Relaxed point defects in Ge2SiSe6 (C2/c)

Each is one defect in a periodic cell, named by the atoms that it adds and removes. Nearby atoms may have rearranged, and its site needn't be the most stable one. Unless it was free, the lattice is the bulk crystal's, which may come from another functional.

Ni in place of one Si atom (Ge12NiSe36Si5, charge +1, atomic moments summing to 0.8 μB), loosely relaxed in r2SCAN+rVV10:
54
Lattice="10.4132 0 5.5349 -9.1748 -6.6502 5.5191 9.1748 -6.6502 -5.5191" pbc="T T T"
Se 6.362 -7.586 -3.732
Ge 4.742 -7.803 -2.02
Se 9.343 -5.697 -1.726
Se 5.05 -5.661 -1.005
Ge 9.629 -7.832 -0.699
Se 5.36 -9.641 -0.611
Se 11.987 -7.997 -0.431
Se 1.062 -5.45 0.412
Se 14.052 -5.363 0.509
Se 7.681 -3.694 0.594
Ge 3.425 -5.469 0.706
Ge 16.404 -5.493 0.744
Se 1.365 -0.92 0.919
Se 1.467 -10.091 0.975
Se 8.018 -7.664 1.024
Ni -0.68 -9.45 1.287
Si 12.4 -9.333 1.402
Si 5.849 -2.614 1.405
Se 3.915 -7.51 1.822
Ge 8.326 -5.518 2.023
Ge 1.788 -12.197 2.081
Se -2.655 -10.211 2.068
Se 3.937 -3.61 2.121
Se 10.546 -10.382 2.181
Se -2.356 -5.395 2.288
Se 10.675 -5.382 2.329
Se 4.137 -12.147 2.378
Se -0.096 -7.937 2.828
Se 12.798 -7.995 3.24
Se 6.28 -9.638 3.308
Se 6.278 -1.36 3.29
Ge 2.21 -7.804 3.437
Se -0.129 -2.986 3.358
Se 12.935 -2.982 3.419
Ge 8.635 -1.107 3.541
Se 6.756 -5.642 3.786
Si -1.964 -4.062 4.133
Si 4.487 -10.727 4.162
Si 11.061 -4.035 4.16
Se 2.369 -5.679 4.519
Se 8.873 -12.25 4.569
Ge 6.945 -7.823 4.728
Ge -6.091 -7.793 4.832
Se 2.646 -9.624 4.912
Se 9.271 -8.144 5.047
Se 9.225 -2.958 4.956
Se -3.73 -7.88 5.117
Se -1.563 -5.436 5.945
Se 5.093 -3.741 6.139
Ge 0.783 -5.551 6.256
Se 5.416 -7.715 6.531
Se 1.06 -7.654 7.336
Ge 5.694 -5.557 7.579
Se 4.076 -5.69 9.287

Co in place of one Si atom (CoGe12Se36Si5, charge -1, atomic moments summing to 3.3 μB), loosely relaxed in r2SCAN+rVV10:
54
Lattice="10.4132 0 5.5349 -9.1748 -6.6502 5.5191 9.1748 -6.6502 -5.5191" pbc="T T T"
Se 6.3 -7.644 -3.788
Ge 4.714 -7.808 -2.058
Se 9.376 -5.703 -1.786
Se 5.01 -5.695 -1.005
Ge 9.661 -7.805 -0.736
Se 5.295 -9.619 -0.606
Se 12.012 -8.034 -0.464
Se 1.054 -5.399 0.397
Se 14.094 -5.321 0.463
Se 7.699 -3.737 0.541
Se 1.181 -10.359 0.627
Ge 3.405 -5.545 0.709
Ge 16.45 -5.466 0.788
Se 8.074 -7.66 1.001
Se 1.563 -0.998 1.023
Si 12.402 -9.317 1.407
Co -0.647 -9.191 1.374
Si 5.877 -2.667 1.371
Se 3.682 -7.635 1.789
Ge 1.828 -12.131 2.008
Ge 8.325 -5.517 2.022
Se -2.472 -10.341 2.145
Se 3.987 -3.693 2.109
Se 10.579 -10.381 2.23
Se 4.181 -11.999 2.347
Se 10.682 -5.27 2.253
Se -2.375 -5.402 2.368
Se 12.77 -7.954 3.222
Se -0.256 -7.891 3.264
Se -0.168 -2.966 3.349
Se 6.25 -1.405 3.257
Se 6.384 -9.573 3.37
Se 12.965 -2.977 3.38
Ge 2.05 -7.727 3.507
Ge 8.6 -1.137 3.517
Se 6.684 -5.628 3.705
Si 11.084 -4.009 4.131
Si 4.537 -10.628 4.158
Si -1.999 -4.016 4.169
Se 8.884 -12.334 4.57
Se 2.421 -5.63 4.601
Ge -6.032 -7.813 4.811
Ge 7.038 -7.735 4.777
Se 2.67 -9.576 4.916
Se 9.345 -7.881 5.029
Se 9.254 -2.95 4.951
Se -3.675 -7.945 5.083
Se -1.585 -5.266 6.05
Se 5.115 -3.703 6.184
Ge 0.773 -5.513 6.274
Se 5.41 -7.637 6.493
Se 1.009 -7.653 7.293
Ge 5.688 -5.552 7.593
Se 4.083 -5.696 9.31

Co in place of one Si atom (CoGe12Se36Si5, charge +1, atomic moments summing to 1.8 μB), relaxed in r2SCAN+rVV10:
54
Lattice="10.4132 0 5.5349 -9.1748 -6.6502 5.5191 9.1748 -6.6502 -5.5191" pbc="T T T"
Se 6.352 -7.584 -3.743
Ge 4.752 -7.79 -2.019
Se 9.361 -5.679 -1.744
Se 5.041 -5.646 -1.001
Ge 9.633 -7.805 -0.701
Se 5.369 -9.632 -0.612
Se 11.99 -7.929 -0.415
Se 1.046 -5.369 0.477
Se 14.081 -5.314 0.513
Se 7.731 -3.69 0.608
Se 1.303 -10.256 0.723
Ge 3.414 -5.489 0.704
Ge 16.435 -5.483 0.73
Se 7.996 -7.644 0.994
Se 1.435 -0.93 0.957
Co -0.639 -9.318 1.343
Si 12.39 -9.287 1.403
Si 5.871 -2.628 1.381
Se 3.748 -7.613 1.75
Ge 8.316 -5.525 2.039
Ge 1.827 -12.174 2.084
Se -2.536 -10.268 2.096
Se 4.002 -3.672 2.145
Se 10.531 -10.34 2.174
Se 4.176 -12.047 2.345
Se -2.354 -5.349 2.259
Se 10.66 -5.437 2.395
Se -0.201 -7.988 3.091
Se 6.273 -1.321 3.233
Se 12.807 -7.983 3.258
Se 6.353 -9.597 3.355
Se -0.102 -2.967 3.357
Se 12.902 -2.976 3.396
Ge 2.154 -7.744 3.477
Ge 8.628 -1.106 3.504
Se 6.715 -5.632 3.775
Si -1.952 -4.036 4.112
Si 4.527 -10.678 4.165
Si 11.043 -4.021 4.181
Se 8.887 -12.273 4.543
Se 2.419 -5.64 4.542
Ge -6.08 -7.796 4.809
Ge 6.945 -7.774 4.781
Se 2.652 -9.605 4.893
Se 9.195 -2.943 4.942
Se 9.304 -8.038 5.102
Se -3.722 -7.946 5.063
Se -1.55 -5.452 5.894
Se 5.07 -3.707 6.144
Ge 0.794 -5.519 6.257
Se 5.384 -7.668 6.537
Se 1.082 -7.626 7.324
Ge 5.691 -5.528 7.574
Se 4.085 -5.672 9.297

Co in place of one Si atom (CoGe12Se36Si5, charge +3), loosely relaxed in r2SCAN+rVV10:
54
Lattice="10.4132 0 5.5349 -9.1748 -6.6502 5.5191 9.1748 -6.6502 -5.5191" pbc="T T T"
Se 6.367 -7.573 -3.788
Ge 4.77 -7.806 -2.064
Se 9.383 -5.664 -1.699
Se 5.011 -5.655 -1.049
Ge 9.682 -7.792 -0.665
Se 5.435 -9.613 -0.629
Se 12.049 -7.931 -0.382
Se 14.087 -5.195 0.546
Se 1.026 -5.283 0.56
Se 7.717 -3.731 0.587
Se 1.13 -10.291 0.729
Ge 3.406 -5.554 0.672
Ge 16.434 -5.477 0.693
Se 8.012 -7.662 0.996
Se 1.413 -0.929 0.997
Co -0.651 -9.189 1.341
Si 12.404 -9.334 1.413
Si 5.858 -2.682 1.372
Se 3.616 -7.745 1.649
Ge 8.3 -5.544 2.045
Ge 1.837 -12.187 2.124
Se 10.498 -10.352 2.126
Se -2.433 -10.23 2.081
Se 3.988 -3.752 2.133
Se -2.321 -5.244 2.179
Se 4.18 -11.943 2.295
Se 10.642 -5.495 2.474
Se -0.247 -7.79 3.005
Se 6.24 -1.375 3.229
Se 6.383 -9.56 3.349
Se 12.821 -8.107 3.305
Se 0.001 -2.983 3.406
Se 12.858 -2.972 3.414
Ge 2.139 -7.749 3.484
Ge 8.601 -1.098 3.487
Se 6.669 -5.618 3.766
Si -1.891 -4.018 4.105
Si 4.53 -10.622 4.152
Si 11 -4.01 4.196
Se 8.837 -12.241 4.472
Se 2.49 -5.675 4.565
Ge -6.11 -7.804 4.843
Ge 6.95 -7.744 4.771
Se 2.641 -9.586 4.913
Se 9.148 -2.933 4.943
Se -3.742 -8.014 5.054
Se 9.334 -7.812 5.194
Se -1.531 -5.535 5.805
Se 5.079 -3.782 6.149
Ge 0.814 -5.572 6.245
Se 5.506 -7.769 6.627
Se 1.08 -7.665 7.335
Ge 5.704 -5.575 7.613
Se 4.097 -5.674 9.33

Co in place of one Si atom (CoGe12Se36Si5, charge -3, atomic moments summing to 1.9 μB), loosely relaxed in r2SCAN+rVV10:
54
Lattice="10.4132 0 5.5349 -9.1748 -6.6502 5.5191 9.1748 -6.6502 -5.5191" pbc="T T T"
Se 6.306 -7.503 -3.777
Ge 4.708 -7.853 -2.094
Se 9.425 -5.676 -1.823
Se 5.059 -5.773 -1
Ge 9.641 -7.812 -0.821
Se 5.27 -9.694 -0.664
Se 11.988 -8.138 -0.56
Se 1.085 -5.598 0.295
Se 14.095 -5.44 0.402
Se 7.59 -3.778 0.455
Ge 3.417 -5.582 0.674
Se 1.536 -10.104 0.833
Se 1.411 -0.926 0.892
Se 8.097 -7.683 0.957
Ge 16.385 -5.188 1.079
Co -0.818 -9.605 1.192
Si 12.389 -9.384 1.332
Si 5.857 -2.65 1.426
Ge 1.864 -12.1 1.928
Se 3.843 -7.569 1.86
Ge 8.319 -5.503 1.952
Se 3.882 -3.657 1.985
Se 10.601 -10.486 2.168
Se 10.68 -5.247 2.168
Se 4.188 -12.185 2.402
Se -2.387 -5.531 2.368
Se -2.775 -10.037 2.454
Se -0.238 -8.076 3.015
Se 12.762 -7.984 3.12
Se 6.372 -9.642 3.309
Se -0.249 -2.964 3.263
Se 6.301 -1.601 3.335
Ge 2.023 -7.865 3.373
Se 13.019 -3.057 3.401
Se 6.665 -5.649 3.613
Ge 8.697 -0.847 3.751
Si 4.552 -10.715 4.128
Si -2.016 -4.09 4.134
Si 11.096 -4.082 4.118
Se 2.296 -5.686 4.437
Ge 7.014 -7.767 4.702
Ge -6.072 -7.84 4.791
Se 2.74 -9.6 4.888
Se 9.318 -3.012 4.901
Se 9.263 -7.819 5.134
Se -3.744 -7.797 5.222
Se 9.15 -11.492 5.354
Se -1.561 -5.264 6.047
Ge 0.799 -5.669 6.225
Se 5.161 -3.697 6.167
Se 5.251 -7.595 6.313
Se 0.932 -7.761 7.26
Ge 5.675 -5.607 7.524
Se 4.055 -5.748 9.233

Co in place of one Si atom (CoGe12Se36Si5, charge -2, atomic moments summing to 2.7 μB), loosely relaxed in r2SCAN+rVV10:
54
Lattice="10.4132 0 5.5349 -9.1748 -6.6502 5.5191 9.1748 -6.6502 -5.5191" pbc="T T T"
Se 6.313 -7.634 -3.777
Ge 4.727 -7.801 -2.059
Se 9.36 -5.695 -1.858
Se 5.04 -5.693 -0.991
Ge 9.624 -7.792 -0.79
Se 5.276 -9.645 -0.627
Se 11.97 -8.05 -0.489
Se 1.074 -5.451 0.389
Se 14.103 -5.476 0.373
Se 7.722 -3.733 0.539
Se 1.196 -10.364 0.564
Ge 3.427 -5.568 0.717
Ge 16.45 -5.433 0.809
Se 8.055 -7.668 0.965
Se 1.565 -1.049 1.007
Si 5.883 -2.672 1.343
Si 12.393 -9.301 1.396
Co -0.671 -9.193 1.379
Se 3.682 -7.638 1.829
Ge 1.808 -12.121 1.914
Ge 8.307 -5.534 2.014
Se -2.64 -10.275 2.111
Se 4.004 -3.699 2.102
Se 10.582 -10.375 2.231
Se 10.673 -5.3 2.231
Se 4.161 -12.029 2.321
Se -2.396 -5.477 2.392
Se 12.78 -7.925 3.198
Se 6.267 -1.382 3.209
Se -0.252 -7.888 3.347
Se -0.198 -2.991 3.327
Se 6.404 -9.618 3.382
Se 12.951 -3.003 3.362
Ge 2.022 -7.73 3.537
Ge 8.609 -1.124 3.543
Se 6.629 -5.674 3.644
Si 4.553 -10.688 4.14
Si 11.087 -4.062 4.122
Si -2.017 -4.053 4.166
Se 8.938 -12.345 4.624
Se 2.45 -5.621 4.625
Ge -6.04 -7.83 4.789
Ge 7.044 -7.757 4.772
Se 2.721 -9.598 4.908
Se 9.253 -2.991 4.923
Se -3.676 -7.959 5.049
Se 9.32 -7.755 5.056
Se -1.589 -5.267 6.07
Se 5.124 -3.666 6.195
Ge 0.777 -5.507 6.268
Se 5.315 -7.604 6.405
Se 1.008 -7.643 7.306
Ge 5.672 -5.567 7.553
Se 4.075 -5.713 9.283

Co in place of one Si atom (CoGe12Se36Si5, atomic moments summing to 2.5 μB), loosely relaxed in r2SCAN+rVV10:
54
Lattice="10.4132 0 5.5349 -9.1748 -6.6502 5.5191 9.1748 -6.6502 -5.5191" pbc="T T T"
Se 6.383 -7.551 -3.752
Ge 4.741 -7.777 -2.077
Se 9.405 -5.649 -1.75
Se 5.005 -5.672 -0.987
Ge 9.658 -7.792 -0.752
Se 5.292 -9.618 -0.657
Se 12.012 -8.059 -0.52
Se 1.01 -5.392 0.43
Se 14.081 -5.418 0.385
Se 1.177 -10.323 0.601
Se 7.706 -3.724 0.583
Ge 3.37 -5.548 0.705
Ge 16.422 -5.448 0.718
Se 8.05 -7.663 0.969
Se 1.499 -0.948 0.983
Co -0.672 -9.283 1.384
Si 12.428 -9.316 1.362
Si 5.857 -2.667 1.377
Se 3.647 -7.665 1.756
Ge 1.82 -12.12 2.021
Ge 8.325 -5.538 2.017
Se -2.574 -10.276 2.107
Se 3.983 -3.716 2.128
Se 10.598 -10.368 2.188
Se 4.169 -11.954 2.26
Se 10.669 -5.354 2.307
Se -2.331 -5.43 2.358
Se 12.805 -7.919 3.152
Se 6.237 -1.35 3.229
Se 6.378 -9.595 3.335
Se -0.251 -8.166 3.304
Se -0.182 -2.931 3.315
Se 12.922 -2.985 3.391
Ge 2.075 -7.786 3.518
Ge 8.59 -1.128 3.5
Se 6.736 -5.654 3.754
Si 4.536 -10.657 4.124
Si -1.99 -4.012 4.144
Si 11.046 -4.019 4.15
Se 8.884 -12.307 4.534
Se 2.333 -5.64 4.522
Ge -6.06 -7.803 4.798
Ge 7 -7.787 4.771
Se 9.209 -2.944 4.943
Se 2.734 -9.578 4.973
Se 9.328 -8.13 5.023
Se -3.707 -7.96 5.078
Se -1.594 -5.276 6.024
Se 5.155 -3.707 6.166
Ge 0.756 -5.515 6.268
Se 5.411 -7.642 6.507
Se 1.026 -7.642 7.298
Ge 5.725 -5.542 7.593
Se 4.08 -5.688 9.28

Co in place of one Si atom (CoGe12Se36Si5, charge +2, atomic moments summing to 2.4 μB), loosely relaxed in r2SCAN+rVV10:
54
Lattice="10.4132 0 5.5349 -9.1748 -6.6502 5.5191 9.1748 -6.6502 -5.5191" pbc="T T T"
Se 6.352 -7.589 -3.743
Ge 4.749 -7.769 -2.02
Se 9.386 -5.653 -1.746
Se 5.023 -5.627 -1
Ge 9.63 -7.775 -0.695
Se 5.37 -9.62 -0.626
Se 12.003 -7.926 -0.406
Se 1.027 -5.337 0.512
Se 14.046 -5.334 0.491
Se 7.74 -3.678 0.626
Se 1.327 -10.26 0.708
Ge 3.396 -5.485 0.711
Ge 16.411 -5.499 0.729
Se 1.42 -0.956 0.939
Se 7.98 -7.634 0.98
Co -0.65 -9.377 1.326
Si 12.397 -9.307 1.411
Si 5.859 -2.632 1.368
Se 3.704 -7.63 1.727
Ge 8.296 -5.524 2.048
Ge 1.826 -12.211 2.057
Se 10.51 -10.336 2.148
Se -2.595 -10.245 2.081
Se -2.335 -5.311 2.232
Se 4.008 -3.679 2.164
Se 4.181 -12.031 2.315
Se 10.636 -5.475 2.451
Se -0.236 -8.032 3.073
Se 6.254 -1.276 3.2
Se 12.8 -8.007 3.267
Se 6.368 -9.622 3.364
Se 12.862 -2.976 3.375
Se -0.083 -2.95 3.366
Ge 2.122 -7.76 3.466
Ge 8.618 -1.089 3.498
Se 6.675 -5.655 3.766
Si -1.944 -4.019 4.108
Si 4.518 -10.67 4.153
Si 11.016 -4.014 4.201
Se 8.863 -12.255 4.54
Se 2.394 -5.655 4.519
Ge -6.091 -7.811 4.792
Ge 6.953 -7.781 4.78
Se 2.659 -9.596 4.908
Se 9.153 -2.931 4.935
Se -3.728 -7.959 5.044
Se 9.314 -8.055 5.103
Se -1.567 -5.438 5.891
Se 5.054 -3.733 6.111
Ge 0.783 -5.534 6.245
Se 5.416 -7.693 6.558
Se 1.085 -7.62 7.333
Ge 5.705 -5.535 7.559
Se 4.109 -5.675 9.289

Bi in place of one Ge atom (BiGe11Se36Si6, charge +1), relaxed in r2SCAN+rVV10:
54
Lattice="10.4132 0 5.5349 -9.1748 -6.6502 5.5191 9.1748 -6.6502 -5.5191" pbc="T T T"
Se 6.37 -7.671 -3.712
Ge 4.744 -7.807 -2.002
Se 9.08 -5.807 -1.751
Se 5.025 -5.65 -1.004
Ge 9.595 -7.841 -0.672
Se 5.348 -9.652 -0.585
Se 11.953 -7.843 -0.364
Se 1.095 -10.103 0.333
Se 1.048 -5.28 0.485
Ge 3.409 -5.463 0.705
Se 14.208 -5.19 0.687
Se 7.706 -3.603 0.666
Ge 16.563 -5.504 0.871
Se 1.419 -1.083 0.912
Se 7.924 -7.618 0.989
Si -0.663 -9.128 1.32
Si 12.384 -9.254 1.413
Si 5.803 -2.589 1.353
Se 3.752 -7.59 1.712
Ge 8.244 -5.5 2.041
Bi 1.933 -11.989 2.086
Se 10.498 -10.307 2.115
Se -2.373 -10.304 2.243
Se 3.987 -3.64 2.177
Se -2.422 -5.398 2.288
Se 10.595 -5.389 2.348
Se 4.65 -12.499 2.56
Se -0.183 -7.857 3.192
Se 12.802 -7.929 3.249
Se 6.458 -9.606 3.329
Se 12.864 -2.99 3.317
Se 6.242 -1.234 3.291
Ge 2.167 -7.802 3.434
Se -0.078 -3.066 3.435
Ge 8.699 -1.04 3.517
Se 6.583 -5.645 3.714
Si -1.986 -4.079 4.13
Si 11.014 -4.01 4.142
Si 4.779 -10.813 4.208
Se 8.918 -12.242 4.593
Se 2.662 -9.903 4.554
Se 2.551 -5.773 4.615
Ge -6.148 -7.839 4.757
Ge 6.921 -7.743 4.772
Se 9.115 -2.95 4.889
Se -3.776 -7.888 5.082
Se 9.266 -7.743 5.084
Se -1.527 -5.458 5.924
Se 5.049 -3.691 6.148
Ge 0.827 -5.518 6.218
Se 5.348 -7.685 6.515
Se 1.096 -7.624 7.303
Ge 5.626 -5.548 7.567
Se 4.013 -5.689 9.284

Bi in place of one Ge atom (BiGe11Se36Si6, charge -1), relaxed in r2SCAN+rVV10:
54
Lattice="10.4132 0 5.5349 -9.1748 -6.6502 5.5191 9.1748 -6.6502 -5.5191" pbc="T T T"
Ge 4.714 -7.785 -2.125
Se 8.727 -5.909 -1.723
Se 5.132 -5.714 -1.015
Se 5.202 -9.612 -0.654
Ge 9.459 -7.823 -0.684
Se 11.869 -7.988 -0.554
Se 1.14 -5.454 0.349
Se 1.105 -10.182 0.425
Se 14.162 -5.323 0.397
Se 7.597 -3.784 0.537
Ge 3.487 -5.522 0.659
Ge 16.504 -5.492 0.69
Se 1.525 -1.019 1.084
Si -0.648 -9.157 1.325
Si 12.381 -9.227 1.327
Se 8.157 -7.801 1.285
Si 5.857 -2.655 1.442
Se 16.706 -7.657 1.655
Se 3.767 -7.616 1.761
Ge 8.297 -5.542 2.025
Se 4.721 -11.835 2.147
Se -2.504 -10.27 2.072
Se 3.949 -3.692 2.108
Se 10.664 -10.401 2.212
Se 10.652 -5.109 2.184
Bi 1.909 -11.932 2.401
Se -2.505 -5.484 2.469
Se 12.774 -7.79 3.078
Se -0.225 -7.957 3.266
Ge 2.13 -7.759 3.442
Se -0.236 -3.057 3.414
Se 13.059 -2.996 3.441
Se 6.271 -1.505 3.374
Se 6.584 -9.453 3.516
Ge 8.626 -1.185 3.514
Se 6.73 -5.49 3.793
Si 4.768 -10.655 4.034
Si 11.143 -4.004 4.127
Si -2.076 -4.061 4.225
Se 8.933 -12.331 4.481
Se 2.455 -5.692 4.575
Se 2.765 -9.695 4.734
Ge -6.055 -7.829 4.929
Ge 6.961 -7.582 4.896
Se 9.36 -2.922 5.008
Se -3.685 -7.881 5.19
Se 9.3 -7.65 5.193
Se -1.57 -5.231 6.146
Se 5.104 -3.67 6.209
Ge 0.793 -5.526 6.25
Se 5.287 -7.586 6.533
Se 0.973 -7.71 7.226
Ge 5.552 -5.516 7.68
Se 3.958 -5.739 9.391

Bi in place of one Ge atom (BiGe11Se36Si6, charge -3), loosely relaxed in r2SCAN+rVV10:
54
Lattice="10.4132 0 5.5349 -9.1748 -6.6502 5.5191 9.1748 -6.6502 -5.5191" pbc="T T T"
Se 6.421 -7.568 -3.801
Ge 4.779 -7.781 -2.121
Se 9.235 -5.607 -1.638
Se 5.16 -5.712 -0.972
Se 5.275 -9.639 -0.7
Ge 9.551 -7.643 -0.63
Ge 2.933 -1.48 -0.628
Se 11.926 -7.927 -0.495
Se 1.089 -9.861 0.292
Se 14.16 -5.521 0.27
Se 1.165 -5.495 0.394
Ge 16.501 -5.462 0.649
Se 7.763 -3.737 0.646
Ge 3.526 -5.558 0.722
Se 8.004 -7.758 1.147
Si 12.485 -9.229 1.295
Si -0.683 -9.079 1.282
Si 5.907 -2.629 1.331
Se 1.764 -1.904 1.306
Bi 1.616 -12.396 1.492
Se 3.729 -7.687 1.784
Se -2.5 -10.277 2.046
Se 4.293 -11.72 2.076
Se 10.671 -10.349 2.15
Ge 8.17 -5.6 2.115
Se -2.148 -5.162 2.194
Se 4.241 -3.852 2.245
Se 10.546 -5.496 2.326
Se 12.855 -7.793 3.089
Se 6.322 -1.229 3.118
Se 12.889 -3.163 3.233
Se -0.27 -8.015 3.297
Ge 8.683 -1.168 3.442
Ge 2.091 -7.821 3.492
Se -0.113 -2.893 3.549
Se 6.561 -9.605 3.613
Se 6.532 -5.625 3.797
Si 4.608 -10.69 4.03
Si 11.072 -4.156 4.102
Si -1.968 -4.018 4.099
Se 2.393 -5.665 4.482
Se 9.085 -12.389 4.589
Se 9.213 -3.039 4.841
Se 2.821 -9.594 4.938
Se -3.813 -8.07 4.984
Ge 6.786 -7.659 5.016
Se 9.118 -7.545 5.233
Se -1.58 -5.309 5.992
Se 5.14 -3.601 6.118
Ge 0.787 -5.461 6.21
Se 5.293 -7.431 6.742
Se 1.03 -7.646 7.156
Ge 5.732 -5.263 8.011
Se 3.414 -6.062 9.7

Bi in place of one Ge atom (BiGe11Se36Si6, charge -2, atomic moments summing to 0.6 μB), loosely relaxed in r2SCAN+rVV10:
54
Lattice="10.4132 0 5.5349 -9.1748 -6.6502 5.5191 9.1748 -6.6502 -5.5191" pbc="T T T"
Ge 4.709 -7.76 -2.062
Se 8.59 -5.974 -1.78
Se 4.932 -5.536 -1.201
Ge 9.4 -7.78 -0.614
Se 5.445 -9.464 -0.538
Se 11.804 -7.817 -0.386
Se 14.122 -5.389 0.306
Ge 16.46 -5.613 0.631
Se 1.152 -5.223 0.567
Se 7.794 -3.795 0.629
Se 1.155 -10.269 0.746
Ge 3.527 -5.521 0.7
Se 1.557 -1.055 1.052
Se 8.093 -7.762 1.346
Si 12.291 -9.267 1.373
Si 5.962 -2.67 1.367
Si -0.723 -9.293 1.515
Se 16.59 -7.775 1.629
Se 3.984 -7.56 1.712
Se 4.646 -11.634 1.974
Se -2.632 -10.417 2.046
Se 10.48 -10.418 2.084
Ge 8.354 -5.542 2.156
Se -2.456 -5.134 2.196
Se 4.146 -3.724 2.17
Se 10.726 -5.335 2.396
Bi 1.929 -12.101 2.616
Ge 1.967 -7.89 3.19
Se 6.33 -1.307 3.175
Se 12.755 -8.209 3.356
Se 12.89 -2.863 3.363
Ge 8.682 -1.15 3.427
Se -0.519 -8.236 3.491
Se -0.006 -3.088 3.543
Se 6.626 -9.533 3.565
Se 6.761 -5.583 3.902
Si 4.717 -10.661 3.98
Se -6.229 -5.598 3.954
Si -1.985 -4 4.127
Si 11.122 -3.985 4.21
Se 2.421 -5.82 4.437
Se 8.982 -12.356 4.517
Se 2.753 -9.733 4.686
Se -3.644 -8.16 4.947
Ge -6.019 -7.798 4.905
Se 9.227 -2.946 4.917
Ge 7.067 -7.683 4.967
Se 9.401 -7.847 5.271
Se -1.602 -5.377 5.94
Ge 0.764 -5.542 6.062
Se 4.915 -3.724 6.061
Se 5.369 -7.604 6.609
Se 1.024 -7.662 7.146
Ge 5.598 -5.453 7.611

Bi in place of one Ge atom (BiGe11Se36Si6, atomic moments summing to 0.6 μB), relaxed in r2SCAN+rVV10:
54
Lattice="10.4132 0 5.5349 -9.1748 -6.6502 5.5191 9.1748 -6.6502 -5.5191" pbc="T T T"
Ge 4.735 -7.811 -2.079
Se 8.895 -5.874 -1.687
Se 5.1 -5.711 -1.008
Se 5.291 -9.627 -0.615
Ge 9.53 -7.859 -0.643
Se 11.911 -7.885 -0.45
Se 1.125 -10.118 0.359
Se 1.122 -5.428 0.398
Se 14.158 -5.253 0.512
Se 7.655 -3.731 0.552
Ge 3.472 -5.508 0.687
Ge 16.509 -5.509 0.744
Se 1.478 -1.048 0.991
Se 8.014 -7.717 1.163
Si -0.659 -9.142 1.292
Si 12.368 -9.247 1.364
Si 5.869 -2.635 1.412
Se 16.743 -7.672 1.716
Se 3.772 -7.613 1.763
Ge 8.281 -5.51 2.037
Se -2.432 -10.306 2.125
Se 3.973 -3.667 2.118
Bi 1.88 -11.959 2.229
Se 10.558 -10.362 2.157
Se 4.619 -11.964 2.267
Se -2.462 -5.409 2.347
Se 10.646 -5.294 2.263
Se -0.232 -7.911 3.202
Se 12.787 -7.898 3.181
Se 6.294 -1.443 3.33
Se 6.496 -9.489 3.431
Ge 2.122 -7.769 3.43
Se 12.992 -3.017 3.382
Se -0.138 -3.079 3.456
Ge 8.653 -1.183 3.508
Se 6.68 -5.529 3.775
Si 4.709 -10.666 4.122
Si 11.112 -4.041 4.133
Si -2.033 -4.081 4.174
Se 8.908 -12.336 4.517
Se 2.47 -5.73 4.598
Se 2.636 -9.781 4.664
Ge -6.084 -7.847 4.836
Ge 6.951 -7.633 4.839
Se 9.306 -2.959 4.979
Se -3.724 -7.899 5.137
Se 9.299 -7.705 5.097
Se -1.571 -5.407 6.01
Se 5.056 -3.686 6.165
Ge 0.791 -5.557 6.256
Se 5.334 -7.626 6.534
Se 1.056 -7.701 7.277
Ge 5.586 -5.519 7.627
Se 3.987 -5.717 9.344
